Relaxed structures from a DFT study of the coincidence interface of Mo(110) with O-terminated α-quartz SiO2(0001)

They can include metastable forms and reference structures, such as a clean host or a free molecule. Learned potentials proposed many of the starting structures, and made any amorphous part.

A slab (Mo101O72Si30), relaxed in r2SCAN with the first 35 atoms held:
203
Lattice="-5.4572 7.7176 0 -11.8239 -5.1451 0 0 0 35.5576" pbc="T T F"
Si -12.531 -2.792 15.048
Si -7.523 -2.19 15.163
Si -14.877 1.474 15.177
Si -10.098 1.715 15.176
Si -5.642 1.716 15.189
Si -8.305 5.784 15.161
O -11.284 -2.182 15.859
O -13.486 1.748 15.999
O -7.02 1.66 16.047
O -8.462 -3.114 16.133
O -1.855 1.931 16.134
O -9.639 5.588 16.052
O -6.837 -1.116 16.188
O -10.925 0.723 16.179
O -9.459 2.805 16.214
O -16.039 1.476 16.349
O -4.506 1.902 16.335
O -7.241 6.363 16.315
Mo -13.236 3.101 17.632
Mo -7.103 0.399 17.692
Mo -1.542 0.508 17.727
Mo -12.432 0.595 17.662
Mo -7.851 2.903 17.657
Mo -11.426 -2.147 17.811
Mo -5.852 -2.062 17.79
Mo -5.995 5.547 17.831
Mo -8.857 -2.113 17.947
Mo -9.684 0.321 17.904
Mo -16.141 3.01 17.937
Mo -5.123 3.145 17.948
Mo -2.332 3.076 17.88
Mo -10.657 3.222 17.899
Mo -8.697 5.745 17.896
Mo -15.092 0.41 17.972
Mo -4.177 0.569 17.967
O -13.643 -0.387 6.342
O -3.786 0.403 6.265
O -6.881 4.403 6.319
O -11.617 -4.43 6.479
O -9.326 -0.944 6.589
O -12.146 3.045 6.569
O -3.125 3.904 6.551
O -10.345 -3.552 6.724
O -7.888 1.223 7.218
O -9.98 5.698 7.349
O -5.895 -2.161 7.525
Si -3.939 -0.414 7.584
Si -6.855 3.59 7.649
O -8.175 2.484 7.749
Si -13.891 -1.103 7.778
Si -8.991 0.025 7.768
Si -11.9 3.948 7.815
Si -10.818 -4.593 7.887
O -5.526 2.739 8.053
O -13.015 -2.32 8.318
O -15.468 1.805 8.252
O -2.565 -0.825 8.388
O -10.231 0.789 8.496
O -7.785 -3.302 8.658
O -4.874 0.264 8.752
O -10.874 3.335 8.935
O -8.159 -0.656 9.005
O -7.198 4.433 9.017
O -14.253 -0.289 9.113
O -11.459 -4.094 9.283
Si -5.299 1.719 9.272
Si -7.915 5.767 9.533
Si -15.128 0.975 9.594
Si -10.467 1.928 9.596
Si -12.409 -2.853 9.713
Si -7.843 -2.065 9.694
O -9.348 5.377 10.15
O -6.621 1.599 10.177
O -4.177 2.353 10.269
O -4.631 5.59 10.336
O -11.533 -1.741 10.5
O -6.483 -1.985 10.55
O -11.682 1.456 10.571
O -14.283 1.858 10.647
O -9.191 2.086 10.585
O -9.002 -2.373 10.778
O -1.701 1.818 10.775
O -7.079 6.388 10.787
Si -5.048 -2.114 11.21
Si -7.767 1.81 11.249
Si -3.087 2.331 11.428
Si -10.317 -1.913 11.548
Si -12.93 1.747 11.516
Si -5.662 6.102 11.463
O -4.791 -0.748 12.035
O -16.898 2.289 12.131
O -2.965 3.815 12.082
O -7.746 0.478 12.192
O -12.767 3.137 12.35
O -7.466 3.055 12.253
O -10.458 4.388 12.3
O -10.13 -0.534 12.387
O -13.061 0.558 12.615
O -10.598 -3.037 12.665
O -3.444 1.38 12.688
O -5.82 5.054 12.687
Si -8.794 -0.17 13.214
Si -4.144 0.05 13.239
Si -11.524 3.645 13.239
Si -10.961 -4.452 13.284
Si -13.949 -0.612 13.251
Si -6.68 3.888 13.359
O -8.283 -1.519 13.934
O -13.036 -1.713 13.985
O -3.027 -0.805 14.041
O -10.927 2.345 13.978
O -15.168 2.648 14.122
O -5.643 2.992 14.219
O -5.317 0.409 14.319
O -12.156 -4.2 14.351
O -14.882 0.046 14.426
O -8.978 0.842 14.454
O -7.731 4.458 14.476
O -11.868 4.605 14.489
Mo -11.515 1.795 19.937
Mo -12.397 -3.367 20.05
Mo -9.654 -3.389 20.025
Mo -13.25 -0.811 20.028
Mo -10.594 -0.78 20.043
Mo -7.818 -0.829 20.044
Mo -5.132 -0.788 20.003
Mo -14.18 1.762 19.995
Mo -8.726 1.767 19.956
Mo -6.047 1.794 20.001
Mo -3.266 1.77 20.023
Mo -9.64 4.335 20.012
Mo -12.406 4.379 20.048
Mo -6.946 4.356 20.006
Mo -5.144 6.933 20.007
Mo -2.356 -0.797 20.081
Mo -4.183 4.352 20.061
Mo -6.011 -2.094 22.247
Mo -9.671 0.499 22.227
Mo -6.933 0.483 22.248
Mo -13.286 3.061 22.248
Mo -10.553 3.054 22.237
Mo -7.84 3.056 22.246
Mo -11.47 -2.1 22.28
Mo -8.76 -2.071 22.26
Mo -15.112 0.492 22.256
Mo -12.377 0.492 22.259
Mo -4.204 0.488 22.269
Mo -1.473 0.487 22.267
Mo -5.111 3.048 22.262
Mo -16.019 3.053 22.268
Mo -2.373 3.066 22.276
Mo -8.755 5.636 22.253
Mo -6.017 5.622 22.277
Mo -12.381 -3.37 24.514
Mo -9.65 -3.379 24.497
Mo -13.297 -0.8 24.489
Mo -10.566 -0.803 24.502
Mo -7.839 -0.796 24.47
Mo -5.105 -0.798 24.483
Mo -2.375 -0.792 24.51
Mo -14.204 1.772 24.492
Mo -11.474 1.767 24.476
Mo -8.747 1.775 24.471
Mo -6.02 1.779 24.475
Mo -3.289 1.774 24.498
Mo -12.386 4.343 24.465
Mo -9.656 4.346 24.475
Mo -4.194 4.344 24.501
Mo -6.93 4.354 24.477
Mo -5.102 6.922 24.496
Mo -11.48 -2.087 26.747
Mo -8.741 -2.099 26.725
Mo -6.021 -2.08 26.714
Mo -15.111 0.486 26.706
Mo -12.389 0.491 26.724
Mo -9.665 0.479 26.732
Mo -6.924 0.486 26.718
Mo -4.204 0.502 26.728
Mo -7.834 3.05 26.723
Mo -13.289 3.052 26.714
Mo -10.57 3.071 26.721
Mo -5.111 3.069 26.713
Mo -8.737 5.641 26.737
Mo -6.01 5.63 26.729
Mo -1.463 0.491 26.751
Mo -2.357 3.047 26.758
Mo -16.042 3.073 26.755
Mo -9.585 -3.34 28.817
Mo -10.538 -0.766 28.803
Mo -7.797 -0.77 28.848
Mo -2.407 -0.824 28.804
Mo -13.312 -0.706 28.824
Mo -3.358 1.749 28.822
Mo -14.173 1.76 28.849
Mo -11.476 1.821 28.849
Mo -8.748 1.771 28.848
Mo -9.652 4.35 28.847
Mo -5.086 6.826 28.825
Mo -5.15 -0.829 28.852
Mo -5.995 1.768 28.852
Mo -6.924 4.3 28.851
Mo -12.406 4.352 28.852
Mo -4.224 4.362 28.853

A slab (Mo101O72Si30, net moment 3.5 μB), relaxed in r2SCAN with the first 35 atoms held:
203
Lattice="-5.4572 7.7176 0 -11.8239 -5.1451 0 0 0 35.5576" pbc="T T F"
Si -12.531 -2.792 15.048
Si -7.523 -2.19 15.163
Si -14.877 1.474 15.177
Si -10.098 1.715 15.176
Si -5.642 1.716 15.189
Si -8.305 5.784 15.161
O -11.284 -2.182 15.859
O -13.486 1.748 15.999
O -7.02 1.66 16.047
O -8.462 -3.114 16.133
O -1.855 1.931 16.134
O -9.639 5.588 16.052
O -6.837 -1.116 16.188
O -10.925 0.723 16.179
O -9.459 2.805 16.214
O -16.039 1.476 16.349
O -4.506 1.902 16.335
O -7.241 6.363 16.315
Mo -13.236 3.101 17.632
Mo -7.103 0.399 17.692
Mo -1.542 0.508 17.727
Mo -12.432 0.595 17.662
Mo -7.851 2.903 17.657
Mo -11.426 -2.147 17.811
Mo -5.852 -2.062 17.79
Mo -5.995 5.547 17.831
Mo -8.857 -2.113 17.947
Mo -9.684 0.321 17.904
Mo -16.141 3.01 17.937
Mo -5.123 3.145 17.948
Mo -2.332 3.076 17.88
Mo -10.657 3.222 17.899
Mo -8.697 5.745 17.896
Mo -15.092 0.41 17.972
Mo -4.177 0.569 17.967
O -3.876 0.298 6.21
O -13.829 -0.563 6.317
O -6.85 4.267 6.259
O -9.379 -0.774 6.394
O -11.239 -3.999 6.526
O -12.014 2.925 6.63
O -3.34 3.757 6.714
O -8.001 1.285 7.022
O -9.928 -3.284 7.134
O -9.952 5.662 7.253
O -5.906 -2.202 7.476
Si -3.97 -0.497 7.596
Si -8.963 0.095 7.696
O -8.258 2.54 7.701
Si -6.898 3.52 7.678
Si -13.988 -1.166 7.803
Si -11.82 3.936 7.84
Si -10.675 -4.454 7.971
O -5.562 2.691 8.057
O -15.465 1.842 8.255
O -13.092 -2.366 8.363
O -2.559 -0.823 8.354
O -10.199 0.741 8.521
O -4.868 0.251 8.729
O -13.181 4.339 8.674
O -8.102 -0.743 8.776
O -10.796 3.301 8.934
O -7.197 4.452 8.978
O -14.235 -0.263 9.111
O -11.479 -4.106 9.335
Si -5.306 1.69 9.289
Si -7.908 5.782 9.522
Si -7.822 -2.075 9.626
Si -15.126 0.989 9.583
Si -10.448 1.889 9.619
Si -12.443 -2.873 9.746
O -9.353 5.405 10.12
O -6.641 1.545 10.166
O -4.192 2.334 10.277
O -4.632 5.591 10.316
O -6.485 -1.939 10.509
O -11.579 -1.736 10.516
O -11.696 1.447 10.552
O -14.291 1.87 10.65
O -9.184 2.039 10.614
O -9.027 -2.291 10.671
O -1.723 1.79 10.818
O -7.071 6.39 10.769
Si -5.055 -2.096 11.19
Si -7.755 1.777 11.275
Si -10.324 -1.903 11.516
Si -12.937 1.743 11.512
Si -3.105 2.328 11.451
Si -5.652 6.1 11.452
O -4.792 -0.738 12.022
O -16.895 2.28 12.128
O -2.977 3.819 12.08
O -7.732 0.444 12.204
O -7.445 3.037 12.245
O -12.761 3.136 12.336
O -10.473 4.392 12.258
O -10.13 -0.536 12.371
O -10.535 -3.064 12.608
O -13.061 0.551 12.603
O -3.48 1.391 12.711
O -5.821 5.041 12.661
Si -8.802 -0.184 13.221
Si -4.16 0.046 13.249
Si -11.52 3.65 13.229
Si -10.942 -4.45 13.268
Si -13.952 -0.613 13.251
Si -6.674 3.885 13.358
O -8.307 -1.534 13.938
O -13.035 -1.716 13.974
O -3.035 -0.81 14.032
O -10.914 2.357 13.969
O -15.16 2.646 14.115
O -5.638 2.99 14.213
O -12.144 -4.179 14.319
O -5.336 0.402 14.319
O -14.884 0.049 14.417
O -8.982 0.844 14.442
O -7.733 4.463 14.455
O -11.864 4.625 14.463
Mo -11.515 1.795 19.937
Mo -12.397 -3.367 20.049
Mo -9.654 -3.389 20.024
Mo -13.25 -0.811 20.027
Mo -10.594 -0.78 20.042
Mo -7.818 -0.829 20.043
Mo -5.132 -0.788 20.003
Mo -14.18 1.762 19.995
Mo -8.726 1.767 19.955
Mo -6.047 1.794 20.001
Mo -3.266 1.77 20.023
Mo -9.64 4.335 20.011
Mo -12.405 4.378 20.048
Mo -6.945 4.356 20.005
Mo -5.144 6.933 20.007
Mo -2.356 -0.796 20.081
Mo -4.182 4.352 20.061
Mo -6.011 -2.094 22.246
Mo -9.671 0.499 22.227
Mo -6.933 0.483 22.248
Mo -13.286 3.061 22.248
Mo -10.553 3.054 22.236
Mo -7.84 3.056 22.246
Mo -11.47 -2.1 22.28
Mo -8.76 -2.07 22.259
Mo -15.111 0.492 22.256
Mo -12.377 0.492 22.258
Mo -4.204 0.488 22.268
Mo -1.473 0.487 22.267
Mo -5.111 3.048 22.262
Mo -16.019 3.053 22.268
Mo -2.373 3.066 22.276
Mo -8.755 5.636 22.252
Mo -6.017 5.622 22.277
Mo -12.381 -3.37 24.513
Mo -9.65 -3.378 24.497
Mo -13.297 -0.8 24.488
Mo -10.565 -0.803 24.502
Mo -7.839 -0.796 24.47
Mo -5.105 -0.798 24.483
Mo -2.375 -0.792 24.509
Mo -14.204 1.772 24.492
Mo -11.473 1.767 24.476
Mo -8.747 1.775 24.471
Mo -6.019 1.779 24.475
Mo -3.289 1.774 24.498
Mo -12.386 4.343 24.464
Mo -9.655 4.346 24.474
Mo -4.193 4.344 24.501
Mo -6.93 4.354 24.477
Mo -5.102 6.923 24.495
Mo -11.48 -2.087 26.746
Mo -8.741 -2.099 26.725
Mo -6.021 -2.08 26.714
Mo -15.111 0.486 26.706
Mo -12.389 0.491 26.723
Mo -9.665 0.479 26.732
Mo -6.924 0.486 26.718
Mo -4.204 0.502 26.728
Mo -13.289 3.052 26.713
Mo -10.57 3.071 26.72
Mo -7.834 3.05 26.722
Mo -5.111 3.069 26.712
Mo -8.737 5.641 26.737
Mo -6.01 5.63 26.728
Mo -1.463 0.491 26.751
Mo -2.357 3.048 26.757
Mo -16.042 3.073 26.755
Mo -9.585 -3.339 28.816
Mo -10.538 -0.766 28.803
Mo -7.797 -0.77 28.847
Mo -2.407 -0.824 28.803
Mo -13.312 -0.706 28.824
Mo -3.358 1.75 28.821
Mo -14.173 1.76 28.849
Mo -11.476 1.821 28.849
Mo -8.748 1.771 28.847
Mo -9.652 4.35 28.847
Mo -5.086 6.826 28.824
Mo -5.15 -0.829 28.851
Mo -5.995 1.768 28.852
Mo -6.924 4.3 28.851
Mo -12.406 4.352 28.852
Mo -4.223 4.362 28.853

A slab (Mo101O72Si30), relaxed in r2SCAN with the first 35 atoms held:
203
Lattice="-5.4572 7.7176 0 -11.8239 -5.1451 0 0 0 34.8686" pbc="T T F"
Si -12.531 -2.792 16.599
Si -7.523 -2.19 16.715
Si -14.877 1.474 16.729
Si -10.098 1.715 16.727
Si -5.642 1.716 16.74
Si -8.305 5.784 16.713
O -11.284 -2.182 17.41
O -13.486 1.748 17.551
O -7.02 1.66 17.598
O -9.639 5.588 17.603
O -8.462 -3.114 17.684
O -6.837 -1.116 17.739
O -10.925 0.723 17.731
O -1.855 1.931 17.686
O -9.459 2.805 17.766
O -16.039 1.476 17.9
O -4.506 1.902 17.886
O -7.241 6.363 17.867
Mo -7.103 0.399 19.243
Mo -12.432 0.595 19.214
Mo -7.851 2.903 19.208
Mo -13.236 3.101 19.184
Mo -5.852 -2.062 19.342
Mo -1.542 0.508 19.278
Mo -11.426 -2.147 19.363
Mo -2.332 3.076 19.431
Mo -5.995 5.547 19.382
Mo -8.697 5.745 19.448
Mo -8.857 -2.113 19.499
Mo -9.684 0.321 19.455
Mo -15.092 0.41 19.524
Mo -4.177 0.569 19.519
Mo -16.141 3.01 19.488
Mo -5.123 3.145 19.499
Mo -10.657 3.222 19.451
Mo -5.297 0.051 6.433
Mo -7.07 5.329 6.423
Mo -7.81 -0.091 6.467
Mo -13.494 0.321 6.465
Mo -16.914 2.508 6.531
Mo -5.802 2.291 6.562
Mo -11.505 2.528 6.562
Mo -7.304 -2.327 6.725
Mo -2.424 -0.433 6.778
Mo -10.638 0.562 6.789
Mo -3.616 2.471 6.805
Mo -4.331 5.551 6.816
Mo -9.525 -2.458 6.934
Mo -14.184 2.419 6.924
Mo -8.759 2.923 7.013
Mo -9.804 4.803 7.043
O -14.619 -0.928 7.901
O -10.379 -4.105 8.07
O -4.254 -0.674 8.105
O -12.364 0.012 8.144
O -8.823 0.675 8.145
O -5.866 5.075 8.14
O -0.764 0.047 8.233
O -12.655 2.656 8.34
O -7.077 2.792 8.264
O -11.435 4.929 8.433
O -3.183 1.617 8.569
O -9.966 -1.584 8.67
Si -13.501 -0.686 9.101
Si -6.475 3.988 9.183
Si -11.36 -4.728 9.259
Si -3.814 0.344 9.318
Si -9.191 -0.358 9.369
Si -11.958 3.708 9.373
O -12.898 -2 9.763
O -15.93 1.761 9.82
O -5.34 3.351 10.132
O -7.607 4.69 10.081
O -7.876 -0.867 10.173
O -2.743 -0.453 10.231
O -10.746 2.974 10.159
O -5.048 0.727 10.286
O -14.138 0.093 10.369
O -10.139 0.414 10.426
O -13.056 4.228 10.432
O -11.761 -4.009 10.646
Si -8.092 5.884 11.049
Si -15.215 1.061 11.085
Si -5.505 2.046 11.082
Si -12.603 -2.729 11.162
Si -7.793 -2.091 11.229
Si -10.545 1.754 11.212
O -7.038 1.844 11.515
O -9.521 5.413 11.611
O -4.561 5.487 11.944
O -9.161 -2.181 12.048
O -11.913 1.459 11.984
O -2.124 1.99 11.951
O -6.568 -1.871 12.233
O -11.741 -1.833 12.194
O -14.421 1.992 12.155
O -9.45 2.155 12.322
O -7.078 6.143 12.268
O -4.671 2.317 12.424
Si -5.087 -2.022 12.817
Si -7.951 1.9 12.839
Si -13.067 1.817 13.037
Si -5.656 6.027 13.009
Si -10.381 -1.935 13.059
Si -3.211 2.381 13.086
O -4.695 -0.63 13.52
O -17.027 2.305 13.594
O -7.821 0.511 13.667
O -2.964 3.854 13.67
O -7.528 3.121 13.797
O -12.74 3.194 13.829
O -10.157 -0.583 13.926
O -10.465 4.482 13.883
O -10.428 -3.154 14.093
O -13.152 0.632 14.131
O -3.205 1.358 14.331
O -5.812 5.045 14.269
Si -8.813 -0.184 14.749
Si -10.973 -4.491 14.768
Si -13.93 -0.587 14.839
Si -4.064 0.083 14.81
Si -11.517 3.654 14.794
Si -6.695 3.887 14.937
O -8.231 -1.515 15.433
O -12.97 -1.689 15.499
O -2.995 -0.866 15.535
O -10.905 2.341 15.484
O -15.199 2.553 15.576
O -5.647 2.949 15.709
O -12.148 -4.158 15.817
O -5.27 0.426 15.838
O -14.861 0.018 16.018
O -8.99 0.842 15.964
O -7.731 4.44 16.046
O -11.883 4.583 16.04
Mo -14.178 1.761 21.543
Mo -11.516 1.796 21.489
Mo -8.723 1.769 21.501
Mo -12.398 -3.365 21.592
Mo -9.651 -3.387 21.572
Mo -13.252 -0.809 21.574
Mo -10.592 -0.777 21.587
Mo -7.816 -0.826 21.593
Mo -5.133 -0.792 21.554
Mo -2.357 -0.795 21.623
Mo -6.047 1.797 21.55
Mo -3.27 1.772 21.572
Mo -9.642 4.334 21.559
Mo -12.405 4.379 21.593
Mo -6.945 4.358 21.556
Mo -4.182 4.354 21.607
Mo -5.143 6.934 21.555
Mo -11.468 -2.098 23.82
Mo -8.755 -2.073 23.806
Mo -6.008 -2.097 23.8
Mo -15.112 0.493 23.806
Mo -12.379 0.494 23.805
Mo -9.671 0.495 23.786
Mo -6.933 0.486 23.801
Mo -4.211 0.494 23.816
Mo -1.476 0.487 23.811
Mo -16.015 3.053 23.813
Mo -13.284 3.06 23.798
Mo -10.55 3.055 23.788
Mo -7.843 3.056 23.797
Mo -5.112 3.053 23.812
Mo -2.375 3.067 23.823
Mo -8.753 5.641 23.808
Mo -6.015 5.621 23.824
Mo -13.292 -0.798 26.045
Mo -10.559 -0.795 26.044
Mo -7.836 -0.799 26.034
Mo -5.11 -0.795 26.048
Mo -14.2 1.771 26.049
Mo -11.474 1.773 26.042
Mo -8.744 1.778 26.041
Mo -6.022 1.778 26.048
Mo -12.383 4.347 26.036
Mo -9.659 4.345 26.044
Mo -6.93 4.349 26.042
Mo -12.381 -3.368 26.051
Mo -9.649 -3.374 26.051
Mo -2.38 -0.8 26.053
Mo -3.288 1.773 26.055
Mo -4.197 4.347 26.06
Mo -5.109 6.921 26.054
Mo -11.473 -2.085 28.171
Mo -8.742 -2.089 28.169
Mo -6.02 -2.081 28.169
Mo -15.11 0.486 28.17
Mo -12.377 0.491 28.169
Mo -9.655 0.482 28.165
Mo -6.929 0.489 28.173
Mo -4.203 0.487 28.171
Mo -1.471 0.488 28.179
Mo -16.021 3.062 28.172
Mo -13.293 3.056 28.171
Mo -10.566 3.066 28.165
Mo -7.843 3.055 28.168
Mo -5.113 3.067 28.17
Mo -2.375 3.058 28.178
Mo -8.746 5.637 28.171
Mo -6.021 5.634 28.176

A slab (Mo101O72Si30, net moment 0.6 μB), relaxed in r2SCAN with the first 35 atoms held:
203
Lattice="-5.4572 7.7176 0 -11.8239 -5.1451 0 0 0 34.8686" pbc="T T F"
Si -12.531 -2.792 16.599
Si -7.523 -2.19 16.715
Si -14.877 1.474 16.729
Si -10.098 1.715 16.727
Si -5.642 1.716 16.74
Si -8.305 5.784 16.713
O -11.284 -2.182 17.41
O -13.486 1.748 17.551
O -7.02 1.66 17.598
O -9.639 5.588 17.603
O -8.462 -3.114 17.684
O -6.837 -1.116 17.739
O -10.925 0.723 17.731
O -1.855 1.931 17.686
O -9.459 2.805 17.766
O -16.039 1.476 17.9
O -4.506 1.902 17.886
O -7.241 6.363 17.867
Mo -7.103 0.399 19.243
Mo -12.432 0.595 19.214
Mo -7.851 2.903 19.208
Mo -13.236 3.101 19.184
Mo -5.852 -2.062 19.342
Mo -1.542 0.508 19.278
Mo -11.426 -2.147 19.363
Mo -2.332 3.076 19.431
Mo -5.995 5.547 19.382
Mo -8.697 5.745 19.448
Mo -8.857 -2.113 19.499
Mo -9.684 0.321 19.455
Mo -15.092 0.41 19.524
Mo -4.177 0.569 19.519
Mo -16.141 3.01 19.488
Mo -5.123 3.145 19.499
Mo -10.657 3.222 19.451
Mo -7.691 -0.123 6.445
Mo -5.399 0.063 6.406
Mo -13.569 0.298 6.449
Mo -7.089 5.38 6.44
Mo -5.81 2.338 6.468
Mo -16.809 2.558 6.535
Mo -7.306 -2.408 6.637
Mo -11.481 2.471 6.604
Mo -3.616 2.508 6.817
Mo -9.526 -2.496 6.947
Mo -2.367 -0.347 6.875
Mo -10.644 0.467 6.905
Mo -4.311 5.598 6.88
Mo -14.159 2.391 6.973
Mo -8.722 2.923 6.991
Mo -9.815 4.774 7.048
O -14.68 -0.949 7.936
O -10.281 -4.1 8.135
O -4.289 -0.733 8.059
O -12.409 -0.072 8.109
O -8.767 0.714 8.101
O -0.7 0.128 8.225
O -7.026 2.804 8.214
O -5.878 5.117 8.155
O -12.641 2.586 8.386
O -11.506 4.909 8.383
O -3.144 1.497 8.51
O -10.006 -1.463 8.622
Si -13.529 -0.725 9.107
Si -6.448 3.981 9.166
Si -11.312 -4.714 9.283
Si -9.166 -0.295 9.342
Si -3.837 0.27 9.281
Si -11.995 3.714 9.369
O -12.948 -2.045 9.777
O -15.947 1.728 9.835
O -5.303 3.327 10.097
O -7.582 4.628 10.106
O -7.881 -0.844 10.159
O -2.75 -0.522 10.183
O -10.767 3.058 10.2
O -5.045 0.7 10.258
O -14.124 0.085 10.373
O -10.114 0.505 10.377
O -13.118 4.247 10.398
O -11.697 -3.987 10.667
Si -8.071 5.844 11.044
Si -15.205 1.044 11.095
Si -5.479 2.028 11.055
Si -12.585 -2.736 11.18
Si -7.802 -2.075 11.21
Si -10.532 1.811 11.211
O -7.006 1.839 11.513
O -9.492 5.39 11.633
O -11.886 1.474 11.993
O -2.07 1.94 11.999
O -4.537 5.466 11.965
O -9.151 -2.14 12.06
O -14.406 1.989 12.146
O -6.548 -1.884 12.183
O -11.731 -1.797 12.181
O -7.049 6.152 12.245
O -9.421 2.185 12.311
O -4.627 2.297 12.384
Si -5.084 -2.032 12.81
Si -7.928 1.904 12.831
Si -13.056 1.816 13.036
Si -5.642 6.025 13.012
Si -10.381 -1.914 13.063
Si -3.19 2.361 13.09
O -4.711 -0.636 13.518
O -17.009 2.304 13.589
O -7.82 0.512 13.658
O -2.952 3.839 13.665
O -7.505 3.121 13.793
O -12.749 3.192 13.837
O -10.161 -0.57 13.941
O -10.478 4.478 13.881
O -10.433 -3.147 14.079
O -13.147 0.624 14.119
O -3.222 1.353 14.345
O -5.813 5.055 14.278
Si -10.967 -4.485 14.765
Si -13.928 -0.59 14.834
Si -8.808 -0.176 14.751
Si -4.079 0.073 14.811
Si -11.523 3.65 14.798
Si -6.688 3.89 14.942
O -8.225 -1.51 15.43
O -12.969 -1.685 15.502
O -3.004 -0.875 15.529
O -10.906 2.338 15.483
O -15.197 2.563 15.582
O -5.639 2.951 15.711
O -12.149 -4.153 15.808
O -5.282 0.421 15.84
O -14.864 0.024 16.005
O -8.983 0.849 15.965
O -7.729 4.438 16.048
O -11.884 4.579 16.045
Mo -14.178 1.761 21.543
Mo -11.516 1.796 21.489
Mo -8.723 1.769 21.501
Mo -12.398 -3.366 21.592
Mo -9.651 -3.387 21.572
Mo -13.252 -0.81 21.574
Mo -10.592 -0.777 21.587
Mo -7.816 -0.826 21.593
Mo -5.133 -0.792 21.554
Mo -2.356 -0.795 21.623
Mo -6.047 1.797 21.55
Mo -3.27 1.772 21.572
Mo -9.641 4.333 21.559
Mo -12.405 4.378 21.593
Mo -6.945 4.358 21.555
Mo -4.182 4.354 21.607
Mo -5.142 6.933 21.555
Mo -11.468 -2.099 23.82
Mo -8.755 -2.074 23.805
Mo -6.008 -2.098 23.8
Mo -15.113 0.492 23.806
Mo -12.38 0.493 23.805
Mo -9.672 0.494 23.786
Mo -6.934 0.485 23.801
Mo -4.211 0.493 23.816
Mo -1.476 0.486 23.811
Mo -16.016 3.052 23.813
Mo -13.285 3.059 23.798
Mo -10.55 3.054 23.788
Mo -7.843 3.055 23.797
Mo -5.113 3.052 23.812
Mo -2.376 3.066 23.823
Mo -8.754 5.64 23.808
Mo -6.015 5.62 23.824
Mo -13.293 -0.8 26.045
Mo -10.56 -0.797 26.044
Mo -7.837 -0.8 26.034
Mo -5.111 -0.797 26.048
Mo -14.201 1.77 26.049
Mo -11.475 1.771 26.042
Mo -8.745 1.776 26.041
Mo -6.023 1.777 26.048
Mo -12.384 4.346 26.035
Mo -9.66 4.344 26.044
Mo -6.931 4.347 26.042
Mo -12.382 -3.37 26.051
Mo -9.65 -3.376 26.051
Mo -2.381 -0.801 26.053
Mo -3.29 1.771 26.055
Mo -4.198 4.345 26.059
Mo -5.11 6.92 26.054
Mo -11.474 -2.087 28.171
Mo -8.742 -2.09 28.169
Mo -6.021 -2.083 28.169
Mo -15.111 0.484 28.17
Mo -12.378 0.49 28.169
Mo -9.656 0.48 28.164
Mo -6.929 0.488 28.173
Mo -4.204 0.485 28.171
Mo -1.472 0.487 28.179
Mo -16.022 3.061 28.172
Mo -13.293 3.055 28.171
Mo -10.567 3.065 28.165
Mo -7.844 3.054 28.168
Mo -5.113 3.066 28.17
Mo -2.376 3.057 28.177
Mo -8.747 5.636 28.171
Mo -6.021 5.633 28.175
